Relaxed structures: BaSr5Au4Zn4As8

Hydrostatic pressure was applied to BaSr5Au4Zn4As8. The atoms and the lattice relaxed at each pressure.

BaSr5Au4Zn4As8 (C2/m), relaxed in r2SCAN (VASP):
{"group": "C2/m", "cell": {"a": 32.681, "b": 4.425, "c": 7.644, "beta": 103.5}, "sites": [["As", "4i", 0.0699, 0.5, 0.2344], ["As", "4i", 0.0712, 0, 0.7392], ["As", "4i", 0.199, 0, 0.5316], ["As", "4i", 0.1991, 0.5, 0.0321], ["Au", "4i", 0.0716, 0.5, 0.9052], ["Au", "4i", 0.0722, 0, 0.4029], ["Ba", "2d", 0, 0.5, 0.5], ["Sr", "2a", 0, 0, 0], ["Sr", "4i", 0.1392, 0, 0.1377], ["Sr", "4i", 0.1392, 0.5, 0.6391], ["Zn", "4i", 0.2206, 0.5, 0.3866], ["Zn", "4i", 0.2206, 0, 0.8866]]}

BaSr5Au4Zn4As8 (C2/m), at 0.5 GPa, relaxed in r2SCAN (VASP):
{"group": "C2/m", "cell": {"a": 32.544, "b": 4.409, "c": 7.642, "beta": 103.55}, "sites": [["As", "4i", 0.0698, 0.5, 0.234], ["As", "4i", 0.0713, 0, 0.7389], ["As", "4i", 0.1989, 0, 0.5316], ["As", "4i", 0.199, 0.5, 0.0321], ["Au", "4i", 0.0715, 0.5, 0.9062], ["Au", "4i", 0.0723, 0, 0.4042], ["Ba", "2d", 0, 0.5, 0.5], ["Sr", "2a", 0, 0, 0], ["Sr", "4i", 0.1391, 0, 0.1382], ["Sr", "4i", 0.1392, 0.5, 0.6397], ["Zn", "4i", 0.2205, 0, 0.8864], ["Zn", "4i", 0.2205, 0.5, 0.3864]]}

BaSr5Au4Zn4As8 (C2/m), at 0.5 GPa, relaxed in PBEsol (VASP):
{"group": "C2/m", "cell": {"a": 32.125, "b": 4.379, "c": 7.581, "beta": 103.62}, "sites": [["As", "4i", 0.0698, 0.5, 0.2344], ["As", "4i", 0.0707, 0, 0.7385], ["As", "4i", 0.1983, 0, 0.5312], ["As", "4i", 0.1986, 0.5, 0.0318], ["Au", "4i", 0.0719, 0.5, 0.9063], ["Au", "4i", 0.0726, 0, 0.4048], ["Ba", "2d", 0, 0.5, 0.5], ["Sr", "2a", 0, 0, 0], ["Sr", "4i", 0.1391, 0, 0.1382], ["Sr", "4i", 0.1392, 0.5, 0.6398], ["Zn", "4i", 0.2201, 0, 0.8863], ["Zn", "4i", 0.2201, 0.5, 0.3863]]}

BaSr5Au4Zn4As8 (C2/m), at 1 GPa, relaxed in r2SCAN (VASP):
{"group": "C2/m", "cell": {"a": 32.421, "b": 4.402, "c": 7.62, "beta": 103.58}, "sites": [["As", "4i", 0.0698, 0.5, 0.2342], ["As", "4i", 0.0711, 0, 0.7391], ["As", "4i", 0.1988, 0, 0.5318], ["As", "4i", 0.1989, 0.5, 0.0322], ["Au", "4i", 0.0716, 0.5, 0.9059], ["Au", "4i", 0.0723, 0, 0.4039], ["Ba", "2d", 0, 0.5, 0.5], ["Sr", "2a", 0, 0, 0], ["Sr", "4i", 0.1391, 0, 0.1381], ["Sr", "4i", 0.1391, 0.5, 0.6396], ["Zn", "4i", 0.2204, 0.5, 0.3867], ["Zn", "4i", 0.2205, 0, 0.8867]]}

BaSr5Au4Zn4As8 (C2/m), at 1 GPa, relaxed in PBEsol (VASP):
{"group": "C2/m", "cell": {"a": 31.996, "b": 4.371, "c": 7.567, "beta": 103.65}, "sites": [["As", "4i", 0.0697, 0.5, 0.2344], ["As", "4i", 0.0707, 0, 0.7385], ["As", "4i", 0.1982, 0, 0.5311], ["As", "4i", 0.1984, 0.5, 0.0316], ["Au", "4i", 0.0719, 0.5, 0.9063], ["Au", "4i", 0.0727, 0, 0.4048], ["Ba", "2d", 0, 0.5, 0.5], ["Sr", "2a", 0, 0, 0], ["Sr", "4i", 0.1391, 0, 0.1382], ["Sr", "4i", 0.1391, 0.5, 0.6397], ["Zn", "4i", 0.22, 0, 0.8862], ["Zn", "4i", 0.22, 0.5, 0.3861]]}

BaSr5Au4Zn4As8 (C2/m), at 1.5 GPa, relaxed in r2SCAN (VASP):
{"group": "C2/m", "cell": {"a": 32.276, "b": 4.393, "c": 7.604, "beta": 103.59}, "sites": [["As", "4i", 0.0697, 0.5, 0.2338], ["As", "4i", 0.0712, 0, 0.7388], ["As", "4i", 0.1987, 0, 0.5308], ["As", "4i", 0.1988, 0.5, 0.0312], ["Au", "4i", 0.0716, 0.5, 0.9056], ["Au", "4i", 0.0723, 0, 0.4036], ["Ba", "2d", 0, 0.5, 0.5], ["Sr", "2a", 0, 0, 0], ["Sr", "4i", 0.139, 0, 0.1375], ["Sr", "4i", 0.139, 0.5, 0.6389], ["Zn", "4i", 0.2203, 0, 0.8856], ["Zn", "4i", 0.2204, 0.5, 0.3856]]}

BaSr5Au4Zn4As8 (C2/m), at 1.5 GPa, relaxed in PBEsol (VASP):
{"group": "C2/m", "cell": {"a": 31.866, "b": 4.363, "c": 7.554, "beta": 103.68}, "sites": [["As", "4i", 0.0697, 0.5, 0.2343], ["As", "4i", 0.0707, 0, 0.7385], ["As", "4i", 0.1981, 0, 0.5309], ["As", "4i", 0.1983, 0.5, 0.0315], ["Au", "4i", 0.072, 0.5, 0.9063], ["Au", "4i", 0.0727, 0, 0.4048], ["Ba", "2d", 0, 0.5, 0.5], ["Sr", "2a", 0, 0, 0], ["Sr", "4i", 0.1391, 0, 0.1381], ["Sr", "4i", 0.1391, 0.5, 0.6396], ["Zn", "4i", 0.2199, 0, 0.886], ["Zn", "4i", 0.2199, 0.5, 0.3859]]}

BaSr5Au4Zn4As8 (C2/m), at 2 GPa, relaxed in r2SCAN (VASP):
{"group": "C2/m", "cell": {"a": 32.163, "b": 4.385, "c": 7.59, "beta": 103.61}, "sites": [["As", "4i", 0.0695, 0.5, 0.2336], ["As", "4i", 0.0711, 0, 0.7387], ["As", "4i", 0.1986, 0, 0.5307], ["As", "4i", 0.1987, 0.5, 0.0312], ["Au", "4i", 0.0717, 0.5, 0.9057], ["Au", "4i", 0.0724, 0, 0.4037], ["Ba", "2d", 0, 0.5, 0.5], ["Sr", "2a", 0, 0, 0], ["Sr", "4i", 0.139, 0, 0.1374], ["Sr", "4i", 0.139, 0.5, 0.6389], ["Zn", "4i", 0.2202, 0, 0.8855], ["Zn", "4i", 0.2203, 0.5, 0.3856]]}

BaSr5Au4Zn4As8 (C2/m), at 2 GPa, relaxed in PBEsol (VASP):
{"group": "C2/m", "cell": {"a": 31.738, "b": 4.355, "c": 7.539, "beta": 103.71}, "sites": [["As", "4i", 0.0695, 0.5, 0.2341], ["As", "4i", 0.0707, 0, 0.7384], ["As", "4i", 0.198, 0, 0.5307], ["As", "4i", 0.1983, 0.5, 0.0313], ["Au", "4i", 0.0721, 0.5, 0.9063], ["Au", "4i", 0.0728, 0, 0.4048], ["Ba", "2d", 0, 0.5, 0.5], ["Sr", "2a", 0, 0, 0], ["Sr", "4i", 0.139, 0, 0.138], ["Sr", "4i", 0.1391, 0.5, 0.6395], ["Zn", "4i", 0.2197, 0, 0.8858], ["Zn", "4i", 0.2198, 0.5, 0.3858]]}
